Relaxed structures from a DFT study of the In vacancy at the perfect screw dislocation in InP (F-43m)

They can include metastable forms and reference structures, such as a clean host or a free molecule. Learned potentials proposed many of the starting structures, and made any amorphous part.

The defect in the dipole's cell (In287P288, net moment 1 μB), relaxed in r2SCAN:
575
Lattice="22.1075 -20.4519 2.0873 21.4886 20.4519 -2.0897 0 0 16.707" pbc="T T T"
In 31.321 10.631 -1.034
P 14.389 9.741 -0.794
P 28.9 9.818 -0.811
In 14.388 7.182 -0.702
P 26.511 6.367 -0.636
P 21.649 9.798 -0.578
In 16.8 10.6 -0.636
In 24.062 10.658 -0.629
P 16.794 13.156 -0.596
In 26.459 14.098 -0.647
P 19.254 6.374 -0.548
In 21.662 7.241 -0.539
P 24.051 13.218 -0.545
In 19.2 14.023 -0.507
In 19.289 3.822 -0.392
P 19.176 16.577 -0.338
In 21.577 17.457 -0.321
In 34.845 0.297 -0.009
In 17.117 0.408 -0.038
In 42.351 0.41 0.028
P 21.487 20.004 -0.022
P 14.782 -0.529 0.056
In 6.02 0.495 0.113
In 14.7 -3.072 0.419
P 5.918 3.034 0.422
In 37.39 3.747 0.45
P 26.756 -3.81 0.452
P 34.981 2.851 0.64
P 12.348 -4.049 0.742
In 8.327 3.851 0.686
In 12.283 -6.568 0.818
In 29.037 -2.587 0.752
P 8.328 6.42 0.791
P 31.611 -7.159 0.876
In 32.538 7.164 0.883
P 32.537 9.735 1.008
P 10.74 9.797 1.024
In 10.743 7.228 1.136
P 9.836 -7.262 1.179
In 33.998 -6.26 1.217
In 30.069 3.734 1.171
P 30.125 6.313 1.174
In 13.158 10.625 1.244
P 33.936 -3.639 1.272
In 27.688 10.686 1.299
P 13.233 2.894 1.385
P 15.613 6.345 1.42
In 25.292 7.238 1.447
P 25.283 9.802 1.442
P 27.692 13.249 1.405
P 11.156 -0.614 1.528
P 27.776 2.658 1.47
In 18.024 7.204 1.523
P 18.014 9.762 1.466
In 20.424 10.628 1.512
In 15.566 14.014 1.475
P 4.941 -3.794 1.644
In 7.338 -2.882 1.566
In 15.63 3.784 1.583
P 22.878 6.388 1.55
P 20.412 13.185 1.577
In 22.82 14.053 1.562
In 36.401 -2.975 1.656
In 27.992 -0.027 1.743
P 20.5 2.957 1.726
In 22.902 3.829 1.692
P 22.786 16.607 1.748
In 13.466 0.385 2.011
In 20.629 0.412 2.049
P 18.226 -0.466 2.114
P 25.456 -0.454 2.092
P 36.29 -0.441 2.051
In 2.378 0.45 2.086
In 38.716 0.39 2.133
P 7.238 -0.36 2.178
P 20.799 -17.492 2.406
In 23.202 -16.605 2.415
P 23.072 -3.86 2.416
In 18.283 -3.017 2.391
P 15.882 -3.898 2.531
In 25.465 -2.988 2.459
P 38.651 2.934 2.499
In 4.716 3.871 2.528
P 23.177 -14.05 2.568
In 18.32 -13.263 2.605
In 20.726 -9.832 2.62
P 20.714 -7.276 2.57
In 23.121 -6.408 2.585
P 15.908 -14.138 2.709
In 25.585 -13.179 2.652
P 18.317 -10.704 2.671
P 25.585 -10.619 2.682
P 27.999 -7.182 2.748
In 15.885 -6.456 2.667
In 11.035 -3.023 2.7
In 27.992 -9.739 2.832
P 30.447 -3.755 2.785
P 9.555 3.123 2.847
In 33.823 3.778 2.801
In 13.47 -9.883 2.876
P 13.48 -7.323 2.919
In 30.417 -6.325 2.949
P 33.77 6.338 2.941
In 9.486 0.586 3.097
In 31.323 10.637 3.129
P 35.259 -7.262 3.28
In 8.622 -6.341 3.311
P 31.358 3.094 3.295
P 11.98 6.353 3.277
In 28.904 7.217 3.279
P 28.908 9.787 3.341
In 11.99 3.78 3.398
P 14.37 9.775 3.38
P 8.66 -3.767 3.517
In 32.819 -3.054 3.528
In 26.559 3.693 3.544
P 26.523 6.291 3.48
In 14.389 7.209 3.475
In 16.789 10.608 3.54
In 24.054 10.647 3.539
In 26.453 14.088 3.523
P 19.24 6.354 3.628
In 21.649 7.225 3.63
P 21.642 9.784 3.596
P 16.778 13.168 3.576
P 24.046 13.207 3.628
P 37.664 -3.883 3.702
P 16.854 2.922 3.722
In 19.19 14.029 3.672
In 3.698 -2.957 3.78
In 40.069 -3.016 3.848
P 24.12 2.962 3.786
In 19.265 3.795 3.787
P 19.159 16.585 3.846
In 21.563 17.464 3.864
P 40.02 -0.469 4.149
In 16.91 0.383 4.139
In 24.207 0.422 4.112
In 31.097 0.757 4.091
P 21.82 -0.459 4.158
P 28.943 -0.46 4.19
P 3.533 -0.422 4.167
In 42.406 0.416 4.182
P 21.471 20.011 4.183
P 14.467 -0.486 4.256
In 5.907 0.45 4.254
In 35.326 0.408 4.276
P 24.423 -17.456 4.484
In 19.571 -16.647 4.516
P 19.481 -3.88 4.495
In 21.878 -3.002 4.479
P 26.744 -3.797 4.608
In 14.631 -3.034 4.592
P 5.942 3.013 4.602
In 37.447 3.789 4.641
P 19.549 -14.09 4.677
P 26.799 -14.026 4.746
In 21.958 -13.215 4.663
P 21.949 -10.657 4.711
P 17.104 -7.307 4.743
P 24.351 -7.23 4.693
In 19.508 -6.434 4.653
In 14.705 -13.285 4.83
In 17.109 -9.862 4.772
In 24.36 -9.787 4.757
In 26.76 -6.351 4.801
In 29.178 -2.975 4.806
P 33.036 -0.656 4.818
P 35.041 2.91 4.833
In 29.207 -13.175 4.936
P 14.703 -10.732 4.925
P 29.205 -10.62 4.935
P 12.191 -3.786 4.889
In 8.325 3.959 4.91
In 12.223 -6.383 4.983
P 8.313 6.491 4.986
P 31.632 -7.259 5.073
In 32.556 7.221 5.072
In 31.626 -9.815 5.173
P 10.746 9.784 5.22
P 32.543 9.781 5.186
In 10.752 7.224 5.32
P 9.827 -7.242 5.352
In 34.079 -6.565 5.41
P 30.123 6.447 5.378
In 27.683 10.667 5.449
P 34.147 -4.041 5.49
In 30.076 3.912 5.462
In 13.168 10.59 5.474
P 13.217 2.835 5.602
P 15.602 6.326 5.597
In 25.303 7.202 5.575
P 18.007 9.756 5.639
P 25.284 9.774 5.593
P 27.678 13.228 5.573
In 7.36 -2.929 5.718
P 27.7 3.007 5.737
P 22.88 6.384 5.716
In 18.017 7.194 5.701
In 20.42 10.624 5.686
In 15.575 13.986 5.678
In 22.821 14.058 5.734
P 4.946 -3.809 5.816
In 36.503 -3.073 5.83
In 15.62 3.756 5.775
P 20.41 13.184 5.751
P 20.504 2.958 5.897
In 22.908 3.831 5.863
P 22.793 16.615 5.921
In 9.464 0.548 6.053
P 18.201 -0.479 6.217
P 36.578 -0.536 6.244
In 20.586 0.412 6.195
In 27.691 0.484 6.172
P 7.122 -0.421 6.309
P 25.335 -0.428 6.269
In 2.374 0.449 6.306
In 38.913 0.399 6.299
In 13.375 0.351 6.448
P 20.805 -17.49 6.576
In 23.205 -16.609 6.587
P 23.098 -3.841 6.594
In 18.259 -3.024 6.555
In 25.503 -2.966 6.648
P 23.179 -14.054 6.743
P 15.864 -3.907 6.666
P 38.69 2.928 6.677
In 4.713 3.871 6.68
In 18.337 -13.246 6.785
In 25.586 -13.184 6.83
In 20.734 -9.822 6.8
P 20.72 -7.265 6.752
In 15.883 -6.461 6.829
In 23.128 -6.395 6.762
P 15.926 -14.109 6.898
P 18.324 -10.689 6.854
P 25.575 -10.629 6.859
P 27.978 -7.223 6.916
In 13.476 -9.862 7.017
In 27.987 -9.779 7.002
P 13.47 -7.306 7.017
P 30.419 -3.855 6.955
P 9.545 2.986 6.98
In 33.747 3.777 6.996
In 30.4 -6.412 7.121
In 11.044 -3.131 7.134
P 32.99 -0.672 7.052
P 33.768 6.344 7.116
In 31.322 10.649 7.317
In 8.604 -6.365 7.495
In 32.85 -3.192 7.485
P 31.331 2.972 7.462
P 11.963 6.351 7.464
In 28.886 7.304 7.483
P 28.896 9.851 7.525
P 35.27 -7.307 7.567
P 11.165 -0.614 7.618
In 11.942 3.782 7.557
P 14.383 9.736 7.583
P 8.614 -3.805 7.727
P 26.491 6.426 7.697
In 14.388 7.176 7.661
In 16.796 10.592 7.726
In 24.067 10.649 7.696
In 26.461 14.096 7.694
In 26.492 3.877 7.83
P 19.259 6.371 7.805
In 21.671 7.232 7.807
P 21.652 9.791 7.769
P 16.785 13.15 7.774
P 24.053 13.212 7.795
P 37.667 -3.913 7.939
In 3.708 -2.943 7.95
P 16.898 2.937 7.908
In 19.193 14.019 7.854
P 24.1 2.994 7.984
In 19.298 3.817 7.97
P 19.163 16.573 8.036
In 21.566 17.453 8.044
In 40.063 -3.028 8.05
P 28.894 -0.459 8.232
In 35.173 0.337 8.21
P 21.744 -0.444 8.346
In 17.133 0.41 8.334
In 24.122 0.451 8.317
P 14.793 -0.524 8.419
P 39.997 -0.485 8.402
P 3.615 -0.405 8.355
In 42.379 0.411 8.398
In 31.217 0.556 8.437
P 21.473 19.999 8.363
In 6.017 0.493 8.471
In 21.869 -2.99 8.647
P 24.417 -17.453 8.664
In 19.599 -16.635 8.697
P 19.467 -3.867 8.666
In 21.968 -13.212 8.839
In 19.499 -6.422 8.829
P 26.727 -3.818 8.784
In 14.704 -3.066 8.778
P 5.917 3.033 8.779
In 37.415 3.752 8.796
P 19.561 -14.083 8.854
P 26.8 -14.024 8.926
P 21.952 -10.657 8.888
In 24.36 -9.789 8.936
P 17.091 -7.29 8.922
P 24.347 -7.233 8.868
In 29.131 -2.95 8.924
In 14.697 -13.258 9.011
In 17.102 -9.85 8.952
In 26.757 -6.372 8.974
P 35.008 2.836 8.961
In 8.326 3.85 9.043
In 29.202 -13.154 9.148
P 14.684 -10.694 9.101
P 29.204 -10.601 9.127
P 12.352 -4.042 9.098
In 12.286 -6.56 9.174
P 8.327 6.418 9.152
In 32.559 7.239 9.249
P 31.624 -7.245 9.263
In 31.633 -9.807 9.363
P 10.73 9.802 9.42
P 32.554 9.798 9.368
P 9.838 -7.246 9.53
P 30.121 6.492 9.538
In 10.739 7.23 9.509
In 34.026 -6.409 9.611
In 30.127 3.957 9.559
In 13.156 10.611 9.635
In 27.691 10.712 9.645
P 34.003 -3.828 9.698
P 13.238 2.897 9.745
P 15.619 6.346 9.782
In 25.28 7.289 9.793
P 18.02 9.761 9.824
P 25.282 9.842 9.787
P 27.696 13.27 9.752
In 7.34 -2.883 9.917
P 11.163 -0.609 9.882
P 27.746 3.014 9.886
In 15.638 3.786 9.944
P 22.882 6.398 9.909
In 18.033 7.202 9.88
In 20.432 10.624 9.864
P 20.415 13.181 9.932
In 15.557 14.006 9.851
In 22.827 14.045 9.911
P 4.942 -3.796 9.993
In 36.429 -3.048 10.014
P 20.512 2.961 10.096
In 22.91 3.84 10.076
P 22.788 16.6 10.103
In 27.672 0.456 10.251
P 36.261 -0.506 10.378
P 25.32 -0.419 10.432
In 13.473 0.389 10.371
P 18.247 -0.456 10.498
P 7.24 -0.361 10.532
In 2.366 0.447 10.455
In 20.654 0.422 10.476
In 38.692 0.373 10.471
P 20.81 -17.491 10.762
In 23.209 -16.603 10.772
P 23.088 -3.838 10.76
In 18.296 -3.008 10.759
In 25.486 -2.955 10.815
P 38.65 2.918 10.848
P 23.177 -14.049 10.926
P 20.719 -7.266 10.921
In 23.124 -6.39 10.934
P 15.893 -3.885 10.891
In 4.715 3.875 10.884
In 18.332 -13.26 10.96
In 25.584 -13.18 11.008
P 18.324 -10.7 11.023
P 25.577 -10.62 11.038
In 20.732 -9.824 10.975
In 15.898 -6.44 11.026
P 15.92 -14.135 11.057
P 27.982 -7.19 11.098
P 30.419 -3.787 11.102
In 11.041 -3.015 11.056
In 33.785 3.782 11.136
In 13.49 -9.85 11.236
In 27.983 -9.745 11.184
P 9.556 3.126 11.202
P 13.492 -7.296 11.276
In 30.401 -6.348 11.296
In 31.275 0.604 11.281
P 33.793 6.351 11.277
In 9.488 0.588 11.448
In 31.338 10.677 11.494
P 31.349 3.132 11.617
P 11.983 6.357 11.64
P 35.247 -7.279 11.716
In 8.629 -6.328 11.664
In 28.907 7.319 11.662
P 28.912 9.87 11.708
In 32.793 -3.011 11.816
In 11.99 3.784 11.755
In 14.393 7.21 11.838
P 14.376 9.776 11.757
P 8.666 -3.756 11.87
In 26.528 3.909 11.945
P 26.506 6.458 11.869
In 16.796 10.611 11.899
In 24.061 10.654 11.902
P 16.781 13.17 11.944
In 26.46 14.089 11.88
P 19.249 6.357 11.986
In 21.658 7.232 11.993
P 21.65 9.789 11.952
P 24.052 13.212 11.983
In 19.192 14.031 12.026
P 37.631 -3.892 12.106
In 3.7 -2.962 12.132
P 16.864 2.924 12.081
In 40.037 -3.021 12.221
P 29.071 -0.393 12.232
P 24.156 2.995 12.172
In 19.275 3.8 12.155
P 19.153 16.586 12.204
In 21.558 17.46 12.217
P 39.93 -0.476 12.533
P 3.534 -0.426 12.524
In 16.921 0.388 12.511
P 21.453 20.008 12.529
P 14.477 -0.479 12.617
P 21.939 -0.415 12.572
In 35.214 0.35 12.606
In 42.337 0.405 12.551
In 5.906 0.452 12.608
In 24.369 0.46 12.615
P 24.421 -17.456 12.844
In 21.925 -2.967 12.846
P 32.86 -0.595 12.823
In 19.571 -16.653 12.869
P 19.522 -3.857 12.852
P 26.72 -3.774 12.949
P 19.548 -14.094 13.035
In 21.956 -13.213 13.02
P 24.348 -7.216 13.042
In 19.53 -6.413 13.011
In 14.641 -3.025 12.951
P 5.944 3.016 12.956
In 37.438 3.776 12.987
P 26.801 -14.02 13.103
P 21.949 -10.653 13.067
In 17.126 -9.849 13.126
In 24.359 -9.776 13.114
P 17.125 -7.292 13.098
In 26.752 -6.331 13.147
In 29.113 -2.869 13.05
P 35.04 2.876 13.131
In 14.72 -13.274 13.18
P 12.199 -3.77 13.246
In 29.208 -13.16 13.292
P 14.721 -10.72 13.277
P 29.202 -10.602 13.29
In 12.235 -6.363 13.342
In 8.326 3.968 13.262
P 8.315 6.503 13.338
In 32.583 7.24 13.411
In 31.605 -9.745 13.548
P 31.577 -7.168 13.476
P 32.562 9.797 13.539
P 10.742 9.818 13.57
P 9.837 -7.21 13.713
In 30.152 3.991 13.73
P 30.148 6.517 13.727
In 10.75 7.251 13.67
In 34.026 -6.466 13.801
In 13.158 10.636 13.829
In 27.686 10.683 13.834
P 34.018 -3.931 13.894
P 27.679 13.24 13.941
P 13.216 2.833 13.953
P 27.771 3.143 14.041
P 15.608 6.323 13.95
In 25.294 7.245 13.993
P 18.016 9.758 13.992
P 25.282 9.807 13.978
In 20.427 10.628 14.04
In 15.565 14.016 14.032
In 7.364 -2.925 14.071
In 15.617 3.756 14.127
P 22.882 6.398 14.086
In 18.02 7.197 14.054
P 20.419 13.187 14.102
In 22.829 14.058 14.089
P 4.952 -3.809 14.168
In 36.411 -3.043 14.207
In 22.922 3.844 14.236
P 20.519 2.963 14.261
P 22.802 16.615 14.268
In 9.464 0.552 14.403
In 28.326 0.694 14.367
P 18.239 -0.469 14.578
In 20.637 0.416 14.579
P 36.369 -0.526 14.674
P 7.124 -0.419 14.659
P 25.796 -0.314 14.692
In 2.361 0.448 14.654
In 38.744 0.367 14.686
In 13.364 0.35 14.8
P 20.789 -17.497 14.936
In 23.193 -16.613 14.943
In 18.281 -3.014 14.909
P 15.882 -3.899 15.02
P 23.171 -3.785 14.952
In 25.588 -2.877 15.036
P 38.654 2.914 15.037
In 4.712 3.876 15.032
P 23.178 -14.055 15.098
In 18.334 -13.246 15.143
P 20.748 -7.242 15.108
In 23.159 -6.351 15.121
P 32.553 -0.3 15.082
P 15.923 -14.119 15.25
In 25.586 -13.174 15.184
P 18.333 -10.685 15.21
P 25.581 -10.615 15.212
In 20.743 -9.804 15.158
In 15.897 -6.454 15.183
P 27.97 -7.183 15.264
P 9.544 2.989 15.329
In 33.778 3.679 15.298
In 13.493 -9.851 15.369
In 27.992 -9.744 15.354
P 13.484 -7.296 15.371
P 30.22 -3.588 15.377
In 30.333 -6.203 15.499
In 11.042 -3.128 15.488
P 33.74 6.268 15.451
P 31.29 2.867 15.734
In 32.651 -2.855 15.771
P 11.967 6.352 15.803
P 35.252 -7.254 15.922
In 8.605 -6.358 15.858
P 30.717 0.722 15.863
In 11.94 3.784 15.903
In 28.9 7.264 15.861
P 11.157 -0.612 15.973
P 8.613 -3.799 16.085
In 26.547 3.793 16.193
P 37.635 -3.885 16.294
In 3.715 -2.943 16.3
P 16.89 2.936 16.256
P 24.132 2.972 16.335
In 40.04 -3.022 16.402
P 39.963 -0.479 16.741
P 3.619 -0.404 16.696
P 21.873 -0.428 16.69
In 24.313 0.422 16.657
P 24.415 -17.453 17.017
P 19.489 -3.86 17.018
In 21.896 -2.977 16.996
In 19.567 -16.651 17.053
P 19.551 -14.094 17.211
In 21.958 -13.217 17.192
P 21.953 -10.659 17.242
P 24.355 -7.228 17.226
In 19.507 -6.419 17.182
P 26.806 -14.017 17.277
In 17.095 -9.86 17.305
In 24.361 -9.783 17.289
P 17.096 -7.297 17.275
In 26.764 -6.351 17.334
In 14.673 -13.294 17.365
In 29.207 -13.135 17.498
P 14.676 -10.721 17.452
P 29.212 -10.577 17.475
In 31.63 -9.738 17.697
